Relaxed structures: In0.625Al0.375P/Zn0.75Mg0.25Se0.875Te0.125 on GaAs(110)

Each layer is strained to the substrate's lattice, and an alloy is one quasirandom cell.

Bulk Zn0.75Mg0.25Se0.875Te0.125, strained in its (110) plane (4 Mg, 14 Se, 2 Te and 12 Zn atoms), relaxed in r2SCAN+rVV10:
32
Lattice="7.9917 0 0 0 11.302 0 0 0 8.3313" pbc="T T T"
Zn 0.029 0.022 1.023
Zn 0.021 5.667 1.05
Zn 3.975 5.651 1.024
Se 6.018 9.932 0.991
Se 1.992 4.231 1.052
Se 5.999 4.263 1.065
Se 1.981 9.874 1.063
Zn 3.974 11.244 1.123
Se 0.02 1.393 3.034
Zn 5.987 2.752 3.001
Se 0.057 7.066 3.04
Se 3.935 7.053 3.025
Se 3.981 1.345 3.11
Zn 2.008 2.817 3.087
Zn 1.996 8.505 3.078
Mg 5.991 8.507 3.077
Zn 3.979 11.234 5.13
Mg 0.002 0.036 5.208
Se 1.982 4.12 5.185
Te 6.004 4.144 5.189
Mg 0.116 5.796 5.216
Mg 3.875 5.775 5.212
Se 2.022 9.777 5.196
Se 5.962 9.822 5.252
Te 3.971 1.359 7.306
Zn 1.924 2.915 7.317
Zn 5.984 8.519 7.333
Se 0.027 1.411 7.365
Zn 6.072 2.841 7.423
Se 0.013 7.122 7.391
Se 3.989 7.106 7.385
Zn 2.014 8.532 7.351

A superlattice of the two layers (12 Al, 20 In, 8 Mg, 32 P, 28 Se, 4 Te and 24 Zn atoms), relaxed in r2SCAN:
128
Lattice="7.9917 0 0 0 11.302 0 0 0 32.9837" pbc="T T T"
P 2.093 4.27 0.92
P 5.887 4.266 0.956
P 1.984 9.792 1.002
P 6.005 9.793 0.999
Al 3.989 5.626 1.079
In 7.988 5.632 1.122
In 0.002 11.288 1.116
In 3.991 11.23 1.227
P 7.988 1.472 3.131
In 2.034 2.944 3.093
In 5.953 2.948 3.122
P 3.995 6.875 3.094
In 2.031 8.447 3.131
In 5.955 8.455 3.131
P 7.987 7.002 3.233
P 3.994 1.359 3.3
P 1.999 4.463 5.142
P 5.991 4.467 5.161
Al 0 5.741 5.201
Al 3.994 5.74 5.179
P 2.108 9.86 5.248
P 5.881 9.863 5.248
In 0 11.272 5.174
Al 3.993 11.274 5.217
P 3.994 1.354 7.106
In 2.034 2.915 7.136
In 5.956 2.912 7.146
P 0 7.187 7.084
P 0 1.47 7.185
P 3.994 7.077 7.181
Al 2.029 8.454 7.159
Al 5.961 8.453 7.155
P 1.997 9.752 9.133
P 5.994 9.754 9.126
P 2.108 4.338 9.211
P 5.884 4.34 9.216
In 0.001 5.736 9.195
Al 3.995 5.723 9.181
In 0.001 11.279 9.203
In 3.995 11.277 9.226
P 3.995 6.886 11.246
P 0.001 1.429 11.271
In 2.036 2.913 11.307
In 5.956 2.911 11.306
In 5.958 8.45 11.291
In 2.034 8.452 11.304
P 3.995 1.309 11.398
P 0.001 6.998 11.388
P 2 4.454 13.34
P 5.994 4.451 13.335
Al 3.998 5.738 13.319
In 0 11.289 13.348
Al 0 5.742 13.366
P 2.1 9.875 13.404
P 5.892 9.874 13.386
Al 3.996 11.278 13.361
Al 5.979 8.422 15.247
P 3.995 1.317 15.288
In 2.017 2.837 15.268
In 5.977 2.839 15.266
P 0.001 7.131 15.289
P 3.998 7.097 15.277
Al 2.016 8.414 15.262
P 0.003 1.398 15.418
Zn 0.024 0.003 17.244
Zn 3.977 0.011 17.195
Zn 0.02 5.762 17.204
Zn 3.98 5.762 17.207
Se 5.994 9.862 17.226
Se 2.004 9.821 17.282
Se 5.987 4.321 17.439
Se 2.009 4.298 17.463
Se 0.022 1.325 19.313
Se 3.982 1.277 19.314
Zn 5.988 2.695 19.29
Se 3.944 7.048 19.312
Se 0.059 7.07 19.294
Zn 2.012 2.764 19.397
Zn 2.01 8.489 19.352
Mg 5.99 8.496 19.376
Zn 3.984 11.208 21.373
Mg 0.012 0.02 21.508
Se 1.981 4.091 21.475
Te 6.012 4.122 21.453
Mg 3.875 5.742 21.481
Mg 0.124 5.778 21.456
Se 2.023 9.763 21.465
Se 5.973 9.81 21.539
Te 3.974 1.337 23.553
Zn 1.926 2.891 23.608
Se 0.013 7.094 23.636
Zn 2.015 8.506 23.617
Zn 5.98 8.487 23.614
Se 0.025 1.394 23.654
Zn 6.071 2.826 23.684
Se 3.987 7.073 23.655
Zn 0.02 5.648 25.631
Zn 3.979 5.634 25.643
Se 6.017 9.897 25.607
Zn 0.026 11.296 25.636
Se 1.994 4.214 25.663
Se 6 4.239 25.666
Se 1.982 9.85 25.661
Zn 3.978 11.219 25.7
Zn 5.993 2.727 27.606
Se 0.046 7.051 27.622
Se 3.986 1.315 27.696
Se 0.022 1.359 27.652
Zn 2.012 2.787 27.689
Se 3.931 7.032 27.655
Zn 1.989 8.48 27.68
Mg 5.983 8.488 27.708
Zn 3.98 11.179 29.7
Mg 0.008 0.005 29.826
Se 1.987 4.1 29.776
Te 6.004 4.14 29.778
Mg 0.126 5.77 29.784
Mg 3.869 5.752 29.847
Se 2.023 9.738 29.81
Se 5.965 9.785 29.894
Te 3.973 1.377 31.838
Se 0.016 1.477 31.926
Se 0.01 7.153 31.92
Zn 1.947 2.987 31.977
Zn 5.969 8.545 32.038
Zn 2.018 8.57 32.027
Zn 6.042 2.918 32.069
Se 3.982 7.059 32.063
